Relaxed structures: Pm-3n W(110) on Pmc21 ScAlN2(110) [wurtzite (10-10)]

1 cell of W(110) on 1 of ScAlN2(110), with [001] along [001]; the film is strained by −2.1% and −4.8% in the plane and +3.4% along its normal. The learned potential PET-MAD placed the film on the substrate, for up to three pairs of terminations. DFT then relaxed up to 6 Å on each side of the interface, with the rest of the substrate held and the rest of the film rigid, and the same atoms of each slab alone.

The interface (Al14N28Sc14W32), relaxed in r2SCAN+rVV10:
88
Lattice="4.9339 0 0 0 6.7844 0 0 0 48" pbc="T T F"
Sc 2.516 4.677 7.222
N 4.404 1.122 7.339
N 4.497 4.73 7.381
Al 2.668 1.223 7.704
Sc 4.923 2.88 8.212
Al 0.035 6.357 8.188
N 1.935 6.409 8.155
N 2.164 2.896 8.317
N 4.436 2.754 10.24
Al 2.566 2.873 10.234
Sc 2.455 6.293 10.182
N 4.607 6.376 10.151
N 1.969 1.298 11.044
Al 0.078 1.21 11.114
N 2.157 4.477 11.202
Sc 4.924 4.517 11.157
Sc 2.464 1.184 13.042
N 4.626 1.225 13.019
N 4.437 4.391 13.145
Al 2.559 4.495 13.087
Al 0.092 2.847 14.013
N 1.97 2.951 13.955
N 2.159 6.117 14.081
Sc 4.931 6.158 14.058
Sc 2.464 2.81 15.938
N 4.626 2.852 15.915
N 4.437 6.018 16.042
Al 2.559 6.121 15.984
Al 0.092 4.473 16.909
N 1.97 4.577 16.851
N 2.159 0.959 16.978
Sc 4.931 1 16.954
Sc 2.464 4.436 18.835
N 4.626 4.478 18.811
N 4.437 0.86 18.938
Al 2.559 0.963 18.88
N 1.97 6.203 19.747
Al 0.092 6.1 19.805
N 2.159 2.585 19.874
Sc 4.931 2.627 19.851
Sc 2.458 6.023 21.712
N 4.621 6.037 21.679
Al 2.556 2.597 21.798
N 4.453 2.551 21.865
Al 0.086 0.905 22.584
N 1.965 1.008 22.581
N 2.157 4.218 22.832
Sc 4.905 4.287 22.902
N 4.543 0.784 24.387
Sc 2.386 0.735 24.59
Al 2.507 4.2 24.74
N 4.398 4.097 25.046
N 1.884 2.554 25.327
Al 0 2.289 25.392
N 2.052 5.765 25.718
Sc 4.759 6.112 25.885
W 2.034 2.62 27.295
W 4.458 3.905 27.356
W 2.061 5.204 27.706
W 4.506 1.498 28.096
W 2.038 0.781 29.078
W 4.514 5.791 29.074
W 0.819 3.308 29.978
W 3.265 3.297 29.988
W 2.047 5.788 30.808
W 4.506 0.751 30.893
W 2.041 1.58 31.815
W 4.51 4.995 31.82
W 4.508 2.455 32.742
W 2.044 4.132 32.74
W 0.81 6.689 33.669
W 3.275 6.686 33.674
W 2.042 2.46 34.603
W 4.511 4.13 34.6
W 4.511 1.598 35.514
W 2.041 4.991 35.512
W 2.043 0.746 36.432
W 4.508 5.841 36.432
W 0.809 3.296 37.348
W 3.276 3.293 37.348
W 4.511 0.788 38.245
W 2.042 5.8 38.245
W 2.044 1.612 39.24
W 4.514 4.974 39.241
W 4.508 2.502 40.118
W 2.051 4.08 40.117
W 0.814 6.688 40.814
W 3.281 6.681 40.815

The strained slab of Pm-3n W(110) alone (W32), relaxed in r2SCAN+rVV10:
32
Lattice="4.9339 0 0 0 6.7844 0 0 0 26.88" pbc="T T F"
W 2.062 2.702 6.672
W 4.529 3.945 6.671
W 4.528 1.534 7.355
W 2.061 5.113 7.355
W 2.06 0.815 8.384
W 4.527 5.833 8.384
W 0.827 3.324 9.274
W 3.294 3.324 9.275
W 4.528 0.784 10.191
W 2.061 5.863 10.191
W 2.061 1.631 11.129
W 4.528 5.016 11.129
W 4.526 2.485 12.056
W 2.062 4.161 12.054
W 0.827 6.719 12.984
W 3.292 6.715 12.988
W 2.06 2.489 13.917
W 4.528 4.16 13.915
W 4.528 1.627 14.828
W 2.059 5.02 14.826
W 2.061 0.775 15.747
W 4.525 5.87 15.747
W 0.827 3.326 16.662
W 3.294 3.322 16.663
W 4.528 0.817 17.559
W 2.06 5.829 17.56
W 2.061 1.641 18.555
W 4.532 5.003 18.556
W 4.526 2.531 19.433
W 2.068 4.109 19.431
W 0.832 6.717 20.129
W 3.299 6.711 20.129

The interface (Al14N28Sc14W32), relaxed in r2SCAN+rVV10:
88
Lattice="4.9339 0 0 0 6.7844 0 0 0 48" pbc="T T F"
Sc 2.516 4.677 6.799
N 4.404 1.122 6.915
N 4.497 4.73 6.958
Al 2.668 1.223 7.28
N 1.935 6.409 7.731
Sc 4.923 2.88 7.788
Al 0.035 6.357 7.764
N 2.164 2.896 7.893
N 4.607 6.376 9.727
N 4.436 2.754 9.817
Al 2.566 2.873 9.81
Sc 2.455 6.293 9.758
N 1.969 1.298 10.621
Al 0.078 1.21 10.691
Sc 4.924 4.517 10.733
N 2.157 4.477 10.778
Sc 2.464 1.184 12.618
N 4.626 1.225 12.595
N 4.437 4.391 12.722
Al 2.559 4.495 12.664
N 1.97 2.951 13.531
Al 0.092 2.847 13.589
Sc 4.931 6.158 13.634
N 2.159 6.117 13.658
Sc 2.464 2.81 15.515
N 4.626 2.852 15.491
N 4.437 6.018 15.618
Al 2.559 6.121 15.56
N 1.97 4.577 16.427
Sc 4.931 1 16.531
Al 0.092 4.473 16.485
N 2.159 0.959 16.554
Sc 2.464 4.436 18.411
N 4.626 4.478 18.388
N 4.437 0.86 18.515
Al 2.559 0.963 18.456
N 1.97 6.203 19.324
Sc 4.931 2.627 19.427
Al 0.092 6.1 19.382
N 2.159 2.585 19.451
N 4.618 6.072 21.25
Sc 2.469 6.056 21.286
N 4.449 2.507 21.437
Al 2.559 2.589 21.372
Al 0.084 0.896 22.231
N 1.969 1.021 22.208
N 2.157 4.243 22.372
Sc 4.922 4.284 22.378
N 4.594 0.746 24.084
Sc 2.416 0.756 24.203
Al 2.553 4.238 24.254
N 4.423 4.139 24.39
N 1.904 2.638 24.917
Al 4.897 2.417 25.037
N 2.174 5.764 25.415
Sc 4.776 5.876 25.545
W 2.139 2.242 26.78
W 2.243 6.37 27.338
W 4.606 1.643 27.619
W 0.949 3.941 28.627
W 3.391 3.945 28.61
W 4.647 6.466 29.242
W 2.16 1.322 29.398
W 2.169 5.657 30.335
W 4.624 2.24 30.363
W 4.629 4.841 31.235
W 2.161 3.078 31.25
W 0.923 0.548 32.175
W 3.397 0.547 32.174
W 4.629 3.116 33.115
W 2.16 4.787 33.118
W 2.159 2.256 34.027
W 4.628 5.648 34.029
W 4.626 1.399 34.94
W 2.162 6.507 34.938
W 0.929 3.946 35.88
W 3.392 3.948 35.884
W 2.159 1.427 36.792
W 4.627 6.492 36.775
W 4.629 2.243 37.674
W 2.163 5.638 37.681
W 4.631 4.752 38.629
W 2.161 3.106 38.769
W 0.929 0.54 39.412
W 3.407 0.545 39.416
W 4.627 3.077 40.438
W 2.166 5.001 40.483
W 4.632 5.482 41.269

The strained slab of Pm-3n W(110) alone (W32), relaxed in r2SCAN+rVV10:
32
Lattice="4.9339 0 0 0 6.7844 0 0 0 28" pbc="T T F"
W 2.164 2.102 6.733
W 4.627 1.603 7.479
W 2.179 6.369 7.614
W 0.936 3.927 8.54
W 3.383 3.929 8.535
W 4.631 6.449 9.132
W 2.162 1.34 9.336
W 4.626 2.221 10.28
W 2.161 5.633 10.328
W 2.159 3.083 11.202
W 4.627 4.817 11.172
W 0.922 0.544 12.126
W 3.397 0.545 12.126
W 4.628 3.108 13.062
W 2.159 4.779 13.064
W 2.158 2.248 13.973
W 4.628 5.64 13.975
W 4.625 1.391 14.887
W 2.161 6.499 14.885
W 0.928 3.938 15.827
W 3.391 3.941 15.83
W 2.159 1.42 16.738
W 4.627 6.484 16.721
W 4.628 2.235 17.62
W 2.162 5.63 17.627
W 4.63 4.744 18.575
W 2.16 3.098 18.715
W 0.928 0.532 19.359
W 3.406 0.537 19.363
W 4.627 3.069 20.384
W 2.165 4.993 20.43
W 4.631 5.474 21.216
